Relaxed surfaces of CuGe2Sb3 (Cc)

Miller indices refer to the conventional cell with roughly a = 7.4 Å, b = 12.8 Å, c = 7.4 Å, beta = 109.3°. A slab's termination, or an adsorbate's site, needn't be the most stable one. Unless it was free, the lattice is the bulk crystal's, which may come from another functional.

A (001) slab (4 Cu, 8 Ge and 12 Sb atoms), relaxed in r2SCAN with the first 12 atoms held:
24
Lattice="7.4105 0 0 3.7032 6.4189 0 0 0 25.76" pbc="T T F"
Cu 7.106 2.668 10.635
Ge 3.411 0.543 10.706
Ge 3.472 4.719 10.711
Sb 0.864 0.613 11.522
Sb 8.317 4.69 11.507
Sb 4.788 2.617 11.63
Cu 4.636 2.663 14.13
Ge 0.972 0.418 14.206
Ge 8.324 4.802 14.201
Sb 5.832 0.625 15.017
Sb 2.279 2.625 15.002
Sb 5.838 4.646 15.125
Ge 5.794 4.903 6.857
Ge 2.028 2.779 7.149
Cu 5.815 0.668 7.842
Sb 3.32 0.604 8.031
Sb 3.366 4.937 8.049
Sb 6.987 2.872 8.104
Ge 5.827 0.183 17.635
Ge 1.943 2.418 17.637
Cu 5.642 4.342 17.657
Sb 3.179 0.073 18.123
Sb 6.905 2.366 18.705
Sb 3.294 4.449 18.695

A (100) slab (6 Cu, 12 Ge and 18 Sb atoms), relaxed in r2SCAN with the first 12 atoms held:
36
Lattice="7.4115 0 0 0 12.8342 0 0 0 22.3739" pbc="T T F"
Sb 6.227 5.362 10.636
Sb 2.521 7.472 10.636
Sb 2.442 3.13 10.817
Sb 6.148 9.704 10.817
Sb 6.253 0.962 10.886
Sb 2.547 11.872 10.886
Cu 1.239 1.071 11.607
Ge 5.013 3.192 11.623
Ge 1.308 9.642 11.623
Cu 4.944 11.763 11.607
Ge 1.273 5.367 11.738
Ge 4.978 7.468 11.738
Sb 3.708 1.051 7.086
Sb 0.002 11.783 7.086
Sb 7.335 3.212 7.152
Sb 3.629 9.623 7.152
Sb 3.687 5.45 7.759
Sb 7.393 7.384 7.759
Ge 2.391 3.162 8.133
Cu 6.138 5.239 8.13
Cu 2.432 7.595 8.13
Ge 6.097 9.672 8.133
Ge 6.17 1.059 8.222
Ge 2.465 11.776 8.222
Sb 1.396 1.081 14.155
Sb 5.102 11.753 14.155
Sb 5.041 3.177 14.3
Sb 1.335 9.657 14.3
Sb 1.241 5.337 14.381
Sb 4.946 7.497 14.381
Cu 3.748 5.304 14.54
Cu 0.042 7.53 14.54
Ge 3.827 0.994 15.325
Ge 0.121 11.841 15.325
Ge 0.109 3.114 15.392
Ge 3.814 9.721 15.392

A (13-1) slab (6 Cu, 12 Ge and 18 Sb atoms), relaxed in r2SCAN with the first 12 atoms held:
36
Lattice="8.5651 0 0 -2.1399 11.1141 0 0 0 22.2858" pbc="T T F"
Ge 6.474 0.59 10.633
Ge 2.192 0.571 10.659
Cu 4.281 4.323 10.675
Ge 0.125 4.374 10.685
Cu 2.14 8.029 10.672
Ge 6.549 8.057 10.717
Sb 4.33 1.959 11.525
Sb 6.37 5.489 11.479
Sb 2.307 5.643 11.475
Sb 4.229 9.177 11.503
Sb 0.048 1.869 11.653
Sb 0.166 9.224 11.65
Ge 2.139 3.098 6.885
Ge 0.016 6.751 6.878
Ge 2.131 10.463 6.935
Ge 4.196 6.745 7.095
Cu 6.347 3.097 7.832
Cu 6.425 10.434 7.777
Sb 2.13 0.622 7.993
Sb 6.41 0.596 7.974
Sb -0.021 4.287 8.029
Sb 6.426 7.946 8.033
Sb 4.161 4.301 8.137
Sb 2.053 8.043 8.143
Ge 2.17 5.593 14.144
Cu -0.011 1.921 14.158
Ge 4.362 1.884 14.2
Ge 6.499 5.563 14.154
Cu 0.108 9.189 14.19
Ge 4.317 9.299 14.157
Sb -1.954 10.579 14.538
Sb 2.102 3.07 15.008
Sb 2.128 10.486 15.116
Sb 6.523 3.089 15.18
Sb 0.04 6.84 15.199
Sb 4.34 6.811 15.233

A (11-1) slab (4 Cu, 8 Ge and 12 Sb atoms), relaxed in r2SCAN with the first 8 atoms held:
24
Lattice="7.4105 0 0 -2.4755 8.1996 0 0 0 23.9843" pbc="T T F"
Sb -0.424 4.395 10.914
Sb 0.949 0.336 10.981
Cu 4.63 3.632 11.338
Ge 3.319 7.842 11.372
Sb 3.434 5.454 12.612
Sb 4.478 1.525 12.684
Cu 2.16 0.65 13.16
Ge 0.884 4.87 13.212
Sb -1.704 7.047 7.019
Sb -0.143 1.629 7.168
Cu 3.814 5.769 8.019
Ge 4.857 1.491 8.209
Sb 3.462 3.507 9.034
Sb 2.064 7.243 9.047
Ge -0.533 6.693 9.389
Ge 0.964 2.536 9.462
Sb 0.926 2.48 14.47
Sb -0.268 6.793 14.601
Ge 5.763 1.791 14.983
Ge 4.608 5.986 15.003
Cu 1.603 6.461 16.243
Ge 1.924 4.106 16.386
Sb 4.554 3.717 16.452
Sb 3.64 7.882 16.623
